Relaxed structures: GaAs/In0.25Al0.375Ga0.375As0.8125P0.1875 on GaAs(001)

Each layer is strained to the substrate's lattice, and an alloy is one quasirandom cell.

Bulk In0.25Al0.375Ga0.375As0.8125P0.1875, strained in its (001) plane (6 Al, 13 As, 6 Ga, 4 In and 3 P atoms), relaxed in r2SCAN+rVV10:
32
Lattice="7.9917 0 0 0 7.9917 0 0 0 11.5867" pbc="T T T"
Ga 0.06 0.026 0.649
Ga 0.062 3.971 0.659
Al 3.954 4.009 0.708
Ga 3.941 7.982 0.696
As 6.009 0.019 1.995
As 6.006 3.975 1.97
As 1.984 0.009 2.194
As 2.005 3.993 2.175
Al 1.973 2.018 3.645
In 6.017 2.02 3.646
Ga 1.999 5.985 3.585
In 5.974 5.974 3.592
P 0.105 2.107 5.083
As 0.101 5.886 5.062
As 3.876 5.986 5.145
As 3.894 2.005 5.167
In 0.046 0.027 6.508
Al 0.091 3.965 6.548
Al 3.907 4 6.593
Al 3.938 7.986 6.556
As 6.009 4.073 7.877
P 1.983 3.976 8.014
As 5.909 7.913 7.968
As 2.073 0.013 8.105
Ga 1.97 2.053 9.447
Al 2.003 5.932 9.389
Ga 5.99 5.972 9.426
In 6.024 2.02 9.475
As 0.025 5.985 10.824
As 3.972 5.973 10.845
P 0.117 2.007 10.909
As 3.883 2.018 10.931

A superlattice of the two layers (8 Al, 44 As, 34 Ga, 6 In and 4 P atoms), relaxed in r2SCAN:
96
Lattice="7.9917 0 0 0 7.9917 0 0 0 34.3339" pbc="T T T"
Ga 0.041 0.045 0.715
Ga 3.97 0 0.735
Ga 0.041 3.946 0.701
Ga 3.971 3.995 0.729
As 6.005 0.009 2.1
As 6.007 3.986 2.094
As 1.999 0.008 2.172
As 1.998 3.988 2.164
Ga 5.995 1.999 3.531
Ga 6.007 5.992 3.512
Ga 2.003 2 3.576
Ga 1.992 5.992 3.559
As 4.01 5.992 4.941
As 4.009 1.998 4.963
As 7.983 1.998 4.962
As 7.983 5.993 4.959
Ga 7.987 -0.001 6.372
Ga 4.002 4 6.366
Ga 7.987 3.996 6.372
Ga 4.002 7.986 6.365
As 2 3.997 7.777
As 5.993 3.997 7.784
As 2 7.99 7.778
As 5.993 7.99 7.785
Ga 2 1.999 9.193
Ga 5.992 1.999 9.193
Ga 1.999 5.993 9.195
Ga 5.993 5.993 9.195
As 3.999 1.999 10.608
As 7.989 2 10.604
As 3.999 5.993 10.607
As 7.989 5.992 10.604
Ga 4.002 -0.001 12.018
Ga 4.001 3.997 12.022
Ga 7.985 3.997 12.021
Ga 7.985 7.991 12.012
As 1.996 3.998 13.421
As 1.994 7.99 13.408
As 5.997 7.99 13.44
As 5.994 3.999 13.45
Ga 1.993 1.991 14.815
Ga 1.998 6.002 14.824
Ga 5.996 1.993 14.86
Ga 5.993 6 14.871
As 3.97 1.99 16.239
As 0.023 1.994 16.257
As 0.025 5.999 16.262
As 3.97 6.005 16.263
Al 3.957 3.986 17.64
Ga 0.035 0.001 17.684
Ga 3.957 0.014 17.684
Ga 0.045 3.996 17.668
As 5.993 0.015 19.024
As 5.98 3.987 18.957
As 2.02 3.975 19.135
As 1.993 0.025 19.177
Ga 2.011 5.98 20.546
Al 1.971 2.022 20.633
In 6.009 2.034 20.64
In 5.951 5.966 20.601
As 0.109 5.882 22.028
P 0.103 2.111 22.067
As 3.858 5.985 22.143
As 3.888 2.008 22.158
In 0.047 0.022 23.484
Al 0.093 3.969 23.525
Al 3.935 7.988 23.544
Al 3.902 3.999 23.581
As 6.008 4.075 24.851
P 1.98 3.978 24.993
As 5.909 7.914 24.95
As 2.071 0.015 25.089
Ga 1.968 2.06 26.426
Al 2.005 5.928 26.366
Ga 5.986 5.968 26.404
In 6.017 2.026 26.456
As 0.027 5.98 27.791
As 3.968 5.958 27.829
P 0.117 2.013 27.88
As 3.875 2.032 27.919
Ga 0.068 0.024 29.187
Ga 0.062 3.973 29.221
Ga 3.934 7.979 29.243
Al 3.948 4.011 29.31
As 6.014 0.021 30.508
As 6.023 3.973 30.551
As 1.98 7.991 30.744
As 1.978 3.996 30.772
In 6.014 6.006 32.126
Al 1.95 1.993 32.205
In 6.045 1.985 32.189
Ga 1.98 6 32.178
P 0.099 1.988 33.68
As 3.907 1.994 33.662
As 0.083 6.001 33.688
As 3.918 5.997 33.656
